Relaxed structures from a DFT study of HBr adsorbed on bare Cu(111)

They can include metastable forms and reference structures, such as a clean host or a free molecule. Learned potentials proposed many of the starting structures, and made any amorphous part.

A slab (BrCu64H), relaxed in r2SCAN+rVV10 with the first 32 atoms held:
66
Lattice="10.07 0 0 -5.035 8.7209 0 0 0 23" pbc="T T F"
Cu 0 1.454 5
Cu 2.518 1.454 5
Cu 5.035 1.454 5
Cu 7.553 1.454 5
Cu -1.259 3.634 5
Cu 1.259 3.634 5
Cu 3.776 3.634 5
Cu 6.294 3.634 5
Cu -2.518 5.814 5
Cu 0 5.814 5
Cu 2.518 5.814 5
Cu 5.035 5.814 5
Cu -3.776 7.994 5
Cu -1.259 7.994 5
Cu 1.259 7.994 5
Cu 3.776 7.994 5
Cu 1.259 0.727 7.056
Cu 3.776 0.727 7.056
Cu 6.294 0.727 7.056
Cu 8.811 0.727 7.056
Cu 0 2.907 7.056
Cu 2.518 2.907 7.056
Cu 5.035 2.907 7.056
Cu 7.553 2.907 7.056
Cu -1.259 5.087 7.056
Cu 1.259 5.087 7.056
Cu 3.776 5.087 7.056
Cu 6.294 5.087 7.056
Cu -2.518 7.267 7.056
Cu 0 7.267 7.056
Cu 2.518 7.267 7.056
Cu 5.035 7.267 7.056
Cu 2.501 0.006 9.103
Cu 5.006 0.022 9.081
Cu 7.505 0.011 9.107
Cu 10.037 0.024 9.088
Cu 1.221 2.211 9.104
Cu 3.747 2.196 9.095
Cu 6.264 2.197 9.096
Cu 8.784 2.21 9.101
Cu -0.034 4.396 9.139
Cu 2.474 4.373 9.111
Cu 5.006 4.383 9.091
Cu 7.534 4.37 9.112
Cu -1.28 6.547 9.106
Cu 1.219 6.548 9.106
Cu 3.744 6.561 9.089
Cu 6.263 6.561 9.09
Cu -0.044 1.45 11.112
Cu 2.488 1.467 11.113
Cu 4.995 1.495 11.118
Cu 7.499 1.469 11.11
Cu 3.753 3.656 11.123
Cu 6.238 3.656 11.127
Cu -2.596 5.845 11.105
Cu 2.513 5.848 11.105
Cu 4.994 5.841 11.127
Cu -3.82 8.02 11.122
Cu 3.735 8.02 11.121
Cu -1.341 3.639 11.169
Cu 1.257 3.644 11.162
Cu -0.04 5.867 11.233
Cu -1.306 8.031 11.165
Cu 1.22 8.034 11.161
H -0.036 7.378 12.103
Br -0.041 4.179 13.194

A slab (BrCu64H), relaxed in r2SCAN+rVV10 with the first 32 atoms held:
66
Lattice="10.07 0 0 -5.035 8.7209 0 0 0 23" pbc="T T F"
Cu 0 1.454 5
Cu 2.518 1.454 5
Cu 5.035 1.454 5
Cu 7.553 1.454 5
Cu -1.259 3.634 5
Cu 1.259 3.634 5
Cu 3.776 3.634 5
Cu 6.294 3.634 5
Cu -2.518 5.814 5
Cu 0 5.814 5
Cu 2.518 5.814 5
Cu 5.035 5.814 5
Cu -3.776 7.994 5
Cu -1.259 7.994 5
Cu 1.259 7.994 5
Cu 3.776 7.994 5
Cu 1.259 0.727 7.056
Cu 3.776 0.727 7.056
Cu 6.294 0.727 7.056
Cu 8.811 0.727 7.056
Cu 0 2.907 7.056
Cu 2.518 2.907 7.056
Cu 5.035 2.907 7.056
Cu 7.553 2.907 7.056
Cu -1.259 5.087 7.056
Cu 1.259 5.087 7.056
Cu 3.776 5.087 7.056
Cu 6.294 5.087 7.056
Cu -2.518 7.267 7.056
Cu 0 7.267 7.056
Cu 2.518 7.267 7.056
Cu 5.035 7.267 7.056
Cu 2.499 0.008 9.11
Cu 5.008 0.022 9.114
Cu 7.497 0.013 9.13
Cu 10.035 0.02 9.092
Cu 1.225 2.2 9.083
Cu 3.757 2.189 9.116
Cu 6.264 2.191 9.11
Cu 8.764 2.185 9.104
Cu -0.032 4.395 9.103
Cu 2.478 4.378 9.088
Cu 5.002 4.371 9.099
Cu 7.524 4.372 9.1
Cu -1.293 6.553 9.08
Cu 1.228 6.577 9.107
Cu 3.742 6.557 9.094
Cu 6.26 6.558 9.097
Cu -0.021 1.473 11.118
Cu 2.46 1.473 11.121
Cu -1.287 3.665 11.106
Cu 1.216 3.654 11.118
Cu 3.718 3.672 11.123
Cu 6.253 3.681 11.118
Cu -2.579 5.824 11.116
Cu 2.492 5.824 11.117
Cu 4.992 5.833 11.135
Cu -3.823 8.011 11.129
Cu 3.755 7.997 11.108
Cu 4.952 1.509 11.163
Cu 7.563 1.496 11.158
Cu -0.05 5.817 11.157
Cu -1.33 7.991 11.156
Cu 1.208 7.987 11.242
H -0.11 7.197 12.091
Br 6.315 1.078 13.194

A slab (BrCu64H), relaxed in r2SCAN+rVV10 with the first 32 atoms held:
66
Lattice="10.07 0 0 -5.035 8.7209 0 0 0 23" pbc="T T F"
Cu 0 1.454 5
Cu 2.518 1.454 5
Cu 5.035 1.454 5
Cu 7.553 1.454 5
Cu -1.259 3.634 5
Cu 1.259 3.634 5
Cu 3.776 3.634 5
Cu 6.294 3.634 5
Cu -2.518 5.814 5
Cu 0 5.814 5
Cu 2.518 5.814 5
Cu 5.035 5.814 5
Cu -3.776 7.994 5
Cu -1.259 7.994 5
Cu 1.259 7.994 5
Cu 3.776 7.994 5
Cu 1.259 0.727 7.056
Cu 3.776 0.727 7.056
Cu 6.294 0.727 7.056
Cu 8.811 0.727 7.056
Cu 0 2.907 7.056
Cu 2.518 2.907 7.056
Cu 5.035 2.907 7.056
Cu 7.553 2.907 7.056
Cu -1.259 5.087 7.056
Cu 1.259 5.087 7.056
Cu 3.776 5.087 7.056
Cu 6.294 5.087 7.056
Cu -2.518 7.267 7.056
Cu 0 7.267 7.056
Cu 2.518 7.267 7.056
Cu 5.035 7.267 7.056
Cu 2.499 0.011 9.115
Cu 5.006 0.012 9.11
Cu 7.507 0.006 9.104
Cu 10.037 0.021 9.083
Cu 1.221 2.2 9.088
Cu 3.745 2.193 9.1
Cu 6.266 2.193 9.099
Cu 8.781 2.217 9.103
Cu -0.029 4.398 9.106
Cu 2.485 4.379 9.093
Cu 5.003 4.38 9.097
Cu 7.519 4.375 9.08
Cu -1.284 6.564 9.113
Cu 1.205 6.556 9.13
Cu 3.743 6.563 9.092
Cu 6.277 6.551 9.11
Cu -0.04 1.477 11.118
Cu 2.461 1.495 11.122
Cu 4.996 1.504 11.117
Cu 7.527 1.488 11.105
Cu 1.235 3.648 11.117
Cu 6.234 3.647 11.116
Cu 3.735 3.656 11.134
Cu 2.499 5.819 11.109
Cu 4.99 5.834 11.129
Cu -3.832 8.017 11.12
Cu 3.757 8.017 11.118
Cu -1.306 3.64 11.156
Cu -2.586 5.814 11.156
Cu -0.049 5.81 11.24
Cu 1.271 8.038 11.158
Cu -1.341 8.052 11.163
H -1.364 5.022 12.091
Br 0.018 7.635 13.196

A slab (BrCu64H), relaxed in r2SCAN+rVV10 with the first 32 atoms held:
66
Lattice="10.07 0 0 -5.035 8.7209 0 0 0 23" pbc="T T F"
Cu 0 1.454 5
Cu 2.518 1.454 5
Cu 5.035 1.454 5
Cu 7.553 1.454 5
Cu -1.259 3.634 5
Cu 1.259 3.634 5
Cu 3.776 3.634 5
Cu 6.294 3.634 5
Cu -2.518 5.814 5
Cu 0 5.814 5
Cu 2.518 5.814 5
Cu 5.035 5.814 5
Cu -3.776 7.994 5
Cu -1.259 7.994 5
Cu 1.259 7.994 5
Cu 3.776 7.994 5
Cu 1.259 0.727 7.056
Cu 3.776 0.727 7.056
Cu 6.294 0.727 7.056
Cu 8.811 0.727 7.056
Cu 0 2.907 7.056
Cu 2.518 2.907 7.056
Cu 5.035 2.907 7.056
Cu 7.553 2.907 7.056
Cu -1.259 5.087 7.056
Cu 1.259 5.087 7.056
Cu 3.776 5.087 7.056
Cu 6.294 5.087 7.056
Cu -2.518 7.267 7.056
Cu 0 7.267 7.056
Cu 2.518 7.267 7.056
Cu 5.035 7.267 7.056
Cu 2.503 0.006 9.126
Cu 4.991 0.008 9.088
Cu 7.509 0.018 9.096
Cu 10.035 0.019 9.089
Cu 1.225 2.195 9.089
Cu 3.749 2.194 9.103
Cu 6.256 2.193 9.095
Cu 8.774 2.202 9.089
Cu -0.037 4.391 9.104
Cu 2.481 4.381 9.094
Cu 5 4.378 9.094
Cu 7.522 4.392 9.1
Cu -1.292 6.567 9.133
Cu 1.207 6.565 9.126
Cu 3.74 6.562 9.091
Cu 6.271 6.551 9.112
Cu -0.045 1.478 11.124
Cu 2.454 1.491 11.127
Cu 7.528 1.49 11.118
Cu -1.307 3.63 11.111
Cu 1.231 3.643 11.118
Cu 6.234 3.648 11.102
Cu 3.733 3.657 11.123
Cu 2.486 5.839 11.123
Cu 4.971 5.837 11.121
Cu -3.841 8.035 11.112
Cu 3.732 8.02 11.122
Cu 4.995 1.492 11.156
Cu -2.608 5.822 11.162
Cu -0.008 5.803 11.169
Cu -1.288 8.044 11.239
Cu 1.233 8.046 11.154
H 5.057 0.117 12.101
Br -1.355 6.237 13.202

A slab (BrCu64H), relaxed in r2SCAN+rVV10 with the first 32 atoms held:
66
Lattice="10.07 0 0 -5.035 8.7209 0 0 0 23" pbc="T T F"
Cu 0 1.454 5
Cu 2.518 1.454 5
Cu 5.035 1.454 5
Cu 7.553 1.454 5
Cu -1.259 3.634 5
Cu 1.259 3.634 5
Cu 3.776 3.634 5
Cu 6.294 3.634 5
Cu -2.518 5.814 5
Cu 0 5.814 5
Cu 2.518 5.814 5
Cu 5.035 5.814 5
Cu -3.776 7.994 5
Cu -1.259 7.994 5
Cu 1.259 7.994 5
Cu 3.776 7.994 5
Cu 1.259 0.727 7.056
Cu 3.776 0.727 7.056
Cu 6.294 0.727 7.056
Cu 8.811 0.727 7.056
Cu 0 2.907 7.056
Cu 2.518 2.907 7.056
Cu 5.035 2.907 7.056
Cu 7.553 2.907 7.056
Cu -1.259 5.087 7.056
Cu 1.259 5.087 7.056
Cu 3.776 5.087 7.056
Cu 6.294 5.087 7.056
Cu -2.518 7.267 7.056
Cu 0 7.267 7.056
Cu 2.518 7.267 7.056
Cu 5.035 7.267 7.056
Cu 2.497 0.013 9.104
Cu 5.004 0.015 9.069
Cu 7.513 0.016 9.098
Cu 10.034 0.019 9.085
Cu 1.226 2.198 9.091
Cu 3.754 2.192 9.108
Cu 6.256 2.19 9.108
Cu 8.777 2.219 9.113
Cu -0.037 4.385 9.104
Cu 2.487 4.383 9.091
Cu 5.008 4.383 9.093
Cu 7.529 4.383 9.105
Cu -1.288 6.56 9.123
Cu 1.209 6.562 9.128
Cu 3.746 6.564 9.089
Cu 6.277 6.551 9.117
Cu -0.035 1.465 11.119
Cu 2.458 1.488 11.131
Cu 7.524 1.476 11.114
Cu 1.249 3.645 11.104
Cu 6.225 3.643 11.101
Cu 3.74 3.657 11.126
Cu 2.498 5.841 11.118
Cu 4.98 5.84 11.126
Cu -3.827 8.033 11.117
Cu 3.734 8.02 11.123
Cu 4.991 1.476 11.179
Cu -1.301 3.618 11.167
Cu 0.006 5.844 11.165
Cu -2.6 5.858 11.164
Cu 1.222 8.044 11.164
Cu -1.297 8.053 11.154
H 4.983 0.025 12.116
Br -1.277 5.132 13.16

A slab (BrCu64H), relaxed in r2SCAN+rVV10 with the first 32 atoms held:
66
Lattice="10.07 0 0 -5.035 8.7209 0 0 0 23" pbc="T T F"
Cu 0 1.454 5
Cu 2.518 1.454 5
Cu 5.035 1.454 5
Cu 7.553 1.454 5
Cu -1.259 3.634 5
Cu 1.259 3.634 5
Cu 3.776 3.634 5
Cu 6.294 3.634 5
Cu -2.518 5.814 5
Cu 0 5.814 5
Cu 2.518 5.814 5
Cu 5.035 5.814 5
Cu -3.776 7.994 5
Cu -1.259 7.994 5
Cu 1.259 7.994 5
Cu 3.776 7.994 5
Cu 1.259 0.727 7.056
Cu 3.776 0.727 7.056
Cu 6.294 0.727 7.056
Cu 8.811 0.727 7.056
Cu 0 2.907 7.056
Cu 2.518 2.907 7.056
Cu 5.035 2.907 7.056
Cu 7.553 2.907 7.056
Cu -1.259 5.087 7.056
Cu 1.259 5.087 7.056
Cu 3.776 5.087 7.056
Cu 6.294 5.087 7.056
Cu -2.518 7.267 7.056
Cu 0 7.267 7.056
Cu 2.518 7.267 7.056
Cu 5.035 7.267 7.056
Cu 2.5 0.009 9.117
Cu 5.003 0.009 9.105
Cu 7.502 0.011 9.112
Cu 10.035 0.021 9.085
Cu 1.223 2.195 9.089
Cu 3.743 2.193 9.093
Cu 6.266 2.208 9.108
Cu 8.777 2.207 9.098
Cu -0.043 4.394 9.128
Cu 2.482 4.376 9.091
Cu 5.013 4.374 9.108
Cu 7.524 4.38 9.069
Cu -1.291 6.556 9.123
Cu 1.219 6.561 9.104
Cu 3.745 6.56 9.091
Cu 6.272 6.552 9.104
Cu -0.043 1.477 11.123
Cu 2.466 1.488 11.126
Cu 4.992 1.508 11.101
Cu 7.518 1.467 11.114
Cu 1.225 3.638 11.118
Cu 3.737 3.654 11.126
Cu 2.503 5.817 11.104
Cu 4.975 5.848 11.131
Cu -3.835 8.019 11.117
Cu 3.748 8.019 11.119
Cu -1.32 3.642 11.163
Cu 6.252 3.661 11.179
Cu -2.587 5.818 11.154
Cu -0.024 5.794 11.165
Cu -1.339 8.044 11.164
Cu 1.251 8.039 11.167
H 7.504 4.393 12.116
Br -0.048 7.261 13.161

A slab (BrCu64H), relaxed in r2SCAN+rVV10 with the first 32 atoms held:
66
Lattice="10.07 0 0 -5.035 8.7209 0 0 0 23" pbc="T T F"
Cu 0 1.454 5
Cu 2.518 1.454 5
Cu 5.035 1.454 5
Cu 7.553 1.454 5
Cu -1.259 3.634 5
Cu 1.259 3.634 5
Cu 3.776 3.634 5
Cu 6.294 3.634 5
Cu -2.518 5.814 5
Cu 0 5.814 5
Cu 2.518 5.814 5
Cu 5.035 5.814 5
Cu -3.776 7.994 5
Cu -1.259 7.994 5
Cu 1.259 7.994 5
Cu 3.776 7.994 5
Cu 1.259 0.727 7.056
Cu 3.776 0.727 7.056
Cu 6.294 0.727 7.056
Cu 8.811 0.727 7.056
Cu 0 2.907 7.056
Cu 2.518 2.907 7.056
Cu 5.035 2.907 7.056
Cu 7.553 2.907 7.056
Cu -1.259 5.087 7.056
Cu 1.259 5.087 7.056
Cu 3.776 5.087 7.056
Cu 6.294 5.087 7.056
Cu -2.518 7.267 7.056
Cu 0 7.267 7.056
Cu 2.518 7.267 7.056
Cu 5.035 7.267 7.056
Cu 2.492 0.019 9.065
Cu 5.002 0.02 9.124
Cu 7.515 0.022 9.107
Cu 10.053 0.017 9.103
Cu 1.239 2.194 9.096
Cu 3.753 2.184 9.129
Cu 6.262 2.191 9.107
Cu 8.765 2.191 9.115
Cu -0.029 4.376 9.083
Cu 2.486 4.377 9.087
Cu 5.004 4.375 9.086
Cu 7.523 4.378 9.093
Cu -1.291 6.566 9.108
Cu 1.228 6.575 9.12
Cu 3.745 6.555 9.092
Cu 6.265 6.568 9.109
Cu -0.041 1.488 11.118
Cu -1.289 3.671 11.119
Cu 1.221 3.656 11.119
Cu 3.727 3.672 11.121
Cu 6.252 3.69 11.106
Cu -2.56 5.817 11.128
Cu -0.048 5.82 11.119
Cu 2.486 5.821 11.124
Cu 4.994 5.835 11.127
Cu -1.335 8.004 11.15
Cu 3.766 7.998 11.098
Cu 2.46 1.473 11.167
Cu 4.978 1.513 11.165
Cu 7.55 1.5 11.167
Cu -3.813 8.016 11.178
Cu 1.216 7.967 11.169
H 2.464 0.031 12.115
Br 6.269 0.728 13.164

A slab (BrCu64H), relaxed in r2SCAN+rVV10 with the first 32 atoms held:
66
Lattice="10.07 0 0 -5.035 8.7209 0 0 0 23" pbc="T T F"
Cu 0 1.454 5
Cu 2.518 1.454 5
Cu 5.035 1.454 5
Cu 7.553 1.454 5
Cu -1.259 3.634 5
Cu 1.259 3.634 5
Cu 3.776 3.634 5
Cu 6.294 3.634 5
Cu -2.518 5.814 5
Cu 0 5.814 5
Cu 2.518 5.814 5
Cu 5.035 5.814 5
Cu -3.776 7.994 5
Cu -1.259 7.994 5
Cu 1.259 7.994 5
Cu 3.776 7.994 5
Cu 1.259 0.727 7.056
Cu 3.776 0.727 7.056
Cu 6.294 0.727 7.056
Cu 8.811 0.727 7.056
Cu 0 2.907 7.056
Cu 2.518 2.907 7.056
Cu 5.035 2.907 7.056
Cu 7.553 2.907 7.056
Cu -1.259 5.087 7.056
Cu 1.259 5.087 7.056
Cu 3.776 5.087 7.056
Cu 6.294 5.087 7.056
Cu -2.518 7.267 7.056
Cu 0 7.267 7.056
Cu 2.518 7.267 7.056
Cu 5.035 7.267 7.056
Cu 2.496 0.006 9.106
Cu 4.997 0.008 9.105
Cu 7.52 0.02 9.089
Cu 10.039 0.019 9.089
Cu 1.242 2.186 9.104
Cu 3.747 2.202 9.083
Cu 6.246 2.19 9.108
Cu 8.778 2.204 9.089
Cu -0.037 4.392 9.104
Cu 2.487 4.376 9.095
Cu 5.005 4.377 9.095
Cu 7.526 4.39 9.101
Cu 6.276 6.55 9.113
Cu -1.292 6.576 9.139
Cu 1.215 6.553 9.111
Cu 3.746 6.563 9.092
Cu -0.043 1.479 11.122
Cu 7.511 1.478 11.122
Cu -1.302 3.628 11.111
Cu 1.23 3.647 11.113
Cu 6.241 3.648 11.111
Cu 3.737 3.675 11.118
Cu 2.495 5.835 11.123
Cu 4.98 5.836 11.127
Cu -3.855 8.025 11.105
Cu 1.256 8.027 11.105
Cu 3.735 8.021 11.128
Cu 2.471 1.488 11.167
Cu 4.995 1.492 11.163
Cu -2.597 5.818 11.169
Cu -0.001 5.823 11.165
Cu -1.298 8.047 11.23
H 3.74 0.83 12.109
Br -1.293 6.357 13.194

A slab (BrCu64H), relaxed in r2SCAN+rVV10 with the first 32 atoms held:
66
Lattice="10.07 0 0 -5.035 8.7209 0 0 0 23" pbc="T T F"
Cu 0 1.454 5
Cu 2.518 1.454 5
Cu 5.035 1.454 5
Cu 7.553 1.454 5
Cu -1.259 3.634 5
Cu 1.259 3.634 5
Cu 3.776 3.634 5
Cu 6.294 3.634 5
Cu -2.518 5.814 5
Cu 0 5.814 5
Cu 2.518 5.814 5
Cu 5.035 5.814 5
Cu -3.776 7.994 5
Cu -1.259 7.994 5
Cu 1.259 7.994 5
Cu 3.776 7.994 5
Cu 1.259 0.727 7.056
Cu 3.776 0.727 7.056
Cu 6.294 0.727 7.056
Cu 8.811 0.727 7.056
Cu 0 2.907 7.056
Cu 2.518 2.907 7.056
Cu 5.035 2.907 7.056
Cu 7.553 2.907 7.056
Cu -1.259 5.087 7.056
Cu 1.259 5.087 7.056
Cu 3.776 5.087 7.056
Cu 6.294 5.087 7.056
Cu -2.518 7.267 7.056
Cu 0 7.267 7.056
Cu 2.518 7.267 7.056
Cu 5.035 7.267 7.056
Cu 2.478 0.022 9.092
Cu 4.998 0.022 9.091
Cu 7.519 0.023 9.092
Cu 10.033 0.022 9.096
Cu 1.222 2.2 9.094
Cu 3.74 2.201 9.098
Cu 6.257 2.201 9.099
Cu 8.774 2.199 9.095
Cu -0.038 4.389 9.11
Cu 2.481 4.381 9.096
Cu 4.998 4.382 9.097
Cu 7.515 4.381 9.096
Cu -1.29 6.559 9.109
Cu 1.216 6.559 9.108
Cu 3.74 6.563 9.095
Cu 6.257 6.563 9.094
Cu -0.046 1.479 11.128
Cu 2.47 1.48 11.131
Cu 4.988 1.481 11.134
Cu 7.506 1.479 11.133
Cu 1.218 3.65 11.119
Cu -1.312 3.651 11.118
Cu 3.732 3.658 11.128
Cu 6.245 3.659 11.13
Cu -2.576 5.838 11.12
Cu 2.483 5.839 11.119
Cu 4.989 5.841 11.13
Cu -3.824 8.022 11.124
Cu -1.309 8.036 11.112
Cu 1.217 8.036 11.108
Cu 3.73 8.021 11.127
Cu -0.046 5.837 11.178
H 0.149 7.508 13.706
Br -0.033 6.118 13.998

A slab (BrCu64H), relaxed in r2SCAN+rVV10 with the first 32 atoms held:
66
Lattice="10.07 0 0 -5.035 8.7209 0 0 0 23" pbc="T T F"
Cu 0 1.454 5
Cu 2.518 1.454 5
Cu 5.035 1.454 5
Cu 7.553 1.454 5
Cu -1.259 3.634 5
Cu 1.259 3.634 5
Cu 3.776 3.634 5
Cu 6.294 3.634 5
Cu -2.518 5.814 5
Cu 0 5.814 5
Cu 2.518 5.814 5
Cu 5.035 5.814 5
Cu -3.776 7.994 5
Cu -1.259 7.994 5
Cu 1.259 7.994 5
Cu 3.776 7.994 5
Cu 1.259 0.727 7.056
Cu 3.776 0.727 7.056
Cu 6.294 0.727 7.056
Cu 8.811 0.727 7.056
Cu 0 2.907 7.056
Cu 2.518 2.907 7.056
Cu 5.035 2.907 7.056
Cu 7.553 2.907 7.056
Cu -1.259 5.087 7.056
Cu 1.259 5.087 7.056
Cu 3.776 5.087 7.056
Cu 6.294 5.087 7.056
Cu -2.518 7.267 7.056
Cu 0 7.267 7.056
Cu 2.518 7.267 7.056
Cu 5.035 7.267 7.056
Cu 2.482 0.019 9.103
Cu 4.996 0.019 9.103
Cu 7.516 0.021 9.096
Cu 10.031 0.022 9.096
Cu 1.221 2.201 9.096
Cu 3.74 2.201 9.098
Cu 6.257 2.201 9.097
Cu 8.774 2.201 9.098
Cu -0.037 4.379 9.094
Cu 2.481 4.381 9.098
Cu 4.998 4.381 9.099
Cu 7.516 4.379 9.096
Cu -1.296 6.564 9.102
Cu 1.223 6.561 9.095
Cu 3.739 6.562 9.097
Cu 6.257 6.561 9.098
Cu -0.048 1.481 11.128
Cu 2.469 1.485 11.125
Cu 4.99 1.483 11.126
Cu 7.507 1.479 11.129
Cu -1.304 3.659 11.13
Cu 1.213 3.659 11.13
Cu 3.729 3.66 11.13
Cu 6.247 3.658 11.13
Cu -2.568 5.833 11.122
Cu -0.039 5.832 11.117
Cu 2.473 5.839 11.129
Cu 4.986 5.839 11.129
Cu -3.831 8.021 11.122
Cu -1.306 8.022 11.147
Cu 1.217 8.019 11.126
Cu 3.728 8.02 11.129
Br -1.356 7.059 14.061
H -1.745 7.79 15.23

A slab (BrCu64H), relaxed in r2SCAN+rVV10 with the first 32 atoms held:
66
Lattice="10.07 0 0 -5.035 8.7209 0 0 0 23" pbc="T T F"
Cu 0 1.454 5
Cu 2.518 1.454 5
Cu 5.035 1.454 5
Cu 7.553 1.454 5
Cu -1.259 3.634 5
Cu 1.259 3.634 5
Cu 3.776 3.634 5
Cu 6.294 3.634 5
Cu -2.518 5.814 5
Cu 0 5.814 5
Cu 2.518 5.814 5
Cu 5.035 5.814 5
Cu -3.776 7.994 5
Cu -1.259 7.994 5
Cu 1.259 7.994 5
Cu 3.776 7.994 5
Cu 1.259 0.727 7.056
Cu 3.776 0.727 7.056
Cu 6.294 0.727 7.056
Cu 8.811 0.727 7.056
Cu 0 2.907 7.056
Cu 2.518 2.907 7.056
Cu 5.035 2.907 7.056
Cu 7.553 2.907 7.056
Cu -1.259 5.087 7.056
Cu 1.259 5.087 7.056
Cu 3.776 5.087 7.056
Cu 6.294 5.087 7.056
Cu -2.518 7.267 7.056
Cu 0 7.267 7.056
Cu 2.518 7.267 7.056
Cu 5.035 7.267 7.056
Cu 2.48 0.021 9.098
Cu 4.999 0.021 9.101
Cu 7.515 0.021 9.1
Cu 10.033 0.021 9.096
Cu 1.221 2.201 9.096
Cu 3.739 2.202 9.097
Cu 6.257 2.201 9.097
Cu 8.775 2.201 9.096
Cu -0.037 4.379 9.094
Cu 2.48 4.381 9.097
Cu 4.998 4.382 9.098
Cu 7.516 4.381 9.098
Cu -1.296 6.562 9.097
Cu 1.222 6.563 9.099
Cu 3.74 6.562 9.098
Cu 6.257 6.562 9.098
Cu -0.046 1.48 11.127
Cu 2.47 1.482 11.126
Cu 4.988 1.486 11.123
Cu 7.508 1.482 11.125
Cu -1.305 3.659 11.129
Cu 1.213 3.659 11.127
Cu 3.729 3.661 11.129
Cu 6.247 3.661 11.129
Cu -2.565 5.84 11.129
Cu -0.047 5.833 11.117
Cu 2.473 5.838 11.127
Cu 4.989 5.84 11.129
Cu -3.825 8.021 11.129
Cu -1.311 8.021 11.126
Cu 1.217 8.021 11.133
Cu 3.733 8.021 11.127
Br 0.041 7.537 14.083
H 0.205 8.032 15.419

A slab (BrCu64H), relaxed in r2SCAN+rVV10 with the first 32 atoms held:
66
Lattice="10.07 0 0 -5.035 8.7209 0 0 0 23" pbc="T T F"
Cu 0 1.454 5
Cu 2.518 1.454 5
Cu 5.035 1.454 5
Cu 7.553 1.454 5
Cu -1.259 3.634 5
Cu 1.259 3.634 5
Cu 3.776 3.634 5
Cu 6.294 3.634 5
Cu -2.518 5.814 5
Cu 0 5.814 5
Cu 2.518 5.814 5
Cu 5.035 5.814 5
Cu -3.776 7.994 5
Cu -1.259 7.994 5
Cu 1.259 7.994 5
Cu 3.776 7.994 5
Cu 1.259 0.727 7.056
Cu 3.776 0.727 7.056
Cu 6.294 0.727 7.056
Cu 8.811 0.727 7.056
Cu 0 2.907 7.056
Cu 2.518 2.907 7.056
Cu 5.035 2.907 7.056
Cu 7.553 2.907 7.056
Cu -1.259 5.087 7.056
Cu 1.259 5.087 7.056
Cu 3.776 5.087 7.056
Cu 6.294 5.087 7.056
Cu -2.518 7.267 7.056
Cu 0 7.267 7.056
Cu 2.518 7.267 7.056
Cu 5.035 7.267 7.056
Cu 2.48 0.022 9.097
Cu 4.998 0.021 9.098
Cu 7.517 0.022 9.098
Cu 10.034 0.022 9.096
Cu 1.222 2.201 9.096
Cu 3.739 2.201 9.098
Cu 6.257 2.201 9.098
Cu 8.775 2.201 9.097
Cu -0.037 4.381 9.097
Cu 2.481 4.381 9.097
Cu 4.998 4.382 9.098
Cu 7.516 4.382 9.098
Cu -1.296 6.562 9.098
Cu 1.222 6.562 9.099
Cu 3.74 6.562 9.097
Cu 6.257 6.562 9.098
Cu -0.046 1.48 11.128
Cu 2.47 1.481 11.127
Cu 4.988 1.483 11.127
Cu 7.508 1.482 11.127
Cu -1.306 3.659 11.128
Cu 1.213 3.659 11.127
Cu 3.73 3.66 11.129
Cu 6.247 3.661 11.129
Cu -2.566 5.84 11.128
Cu -0.047 5.836 11.125
Cu 2.474 5.839 11.126
Cu 4.989 5.84 11.129
Cu -3.824 8.021 11.127
Cu -1.31 8.023 11.124
Cu 1.217 8.024 11.126
Cu 3.732 8.021 11.127
Br 0.063 7.307 14.097
H 0.184 7.304 15.526

A slab (BrCu64H), relaxed in rev-vdW-DF2 with the first 32 atoms held:
66
Lattice="10.204 0 0 -5.102 8.8369 0 0 0 23.3059" pbc="T T F"
Cu 0 1.473 5.066
Cu 2.551 1.473 5.066
Cu 5.102 1.473 5.066
Cu 7.653 1.473 5.066
Cu -1.276 3.682 5.066
Cu 1.276 3.682 5.066
Cu 3.826 3.682 5.066
Cu 6.378 3.682 5.066
Cu -2.551 5.891 5.066
Cu 0 5.891 5.066
Cu 2.551 5.891 5.066
Cu 5.102 5.891 5.066
Cu -3.826 8.1 5.066
Cu -1.276 8.1 5.066
Cu 1.276 8.1 5.066
Cu 3.826 8.1 5.066
Cu 1.276 0.737 7.15
Cu 3.826 0.737 7.15
Cu 6.378 0.737 7.15
Cu 8.928 0.737 7.15
Cu 0 2.946 7.15
Cu 2.551 2.946 7.15
Cu 5.102 2.946 7.15
Cu 7.653 2.946 7.15
Cu -1.276 5.155 7.15
Cu 1.276 5.155 7.15
Cu 3.826 5.155 7.15
Cu 6.378 5.155 7.15
Cu -2.551 7.364 7.15
Cu 0 7.364 7.15
Cu 2.552 7.364 7.15
Cu 5.102 7.364 7.15
Cu 2.517 0.019 9.214
Cu 5.068 0.021 9.212
Cu 7.62 0.02 9.215
Cu 10.17 0.02 9.214
Cu 1.241 2.228 9.214
Cu 3.793 2.229 9.216
Cu 6.343 2.229 9.217
Cu 8.894 2.227 9.214
Cu -0.034 4.44 9.221
Cu 2.517 4.437 9.216
Cu 5.068 4.438 9.216
Cu 7.619 4.437 9.216
Cu -1.309 6.646 9.218
Cu 1.24 6.646 9.218
Cu 3.793 6.648 9.214
Cu 6.343 6.648 9.214
Cu -0.041 1.496 11.275
Cu 2.509 1.497 11.276
Cu 5.06 1.499 11.278
Cu 7.611 1.497 11.277
Cu -1.32 3.702 11.272
Cu 1.236 3.701 11.272
Cu 3.786 3.705 11.276
Cu 6.335 3.705 11.277
Cu -2.601 5.913 11.269
Cu -0.041 5.911 11.287
Cu 2.518 5.913 11.269
Cu 5.06 5.915 11.277
Cu -3.868 8.125 11.273
Cu -1.316 8.132 11.272
Cu 1.232 8.131 11.271
Cu 3.785 8.125 11.274
H -0.064 7.278 13.043
Br -0.073 6.587 14.381
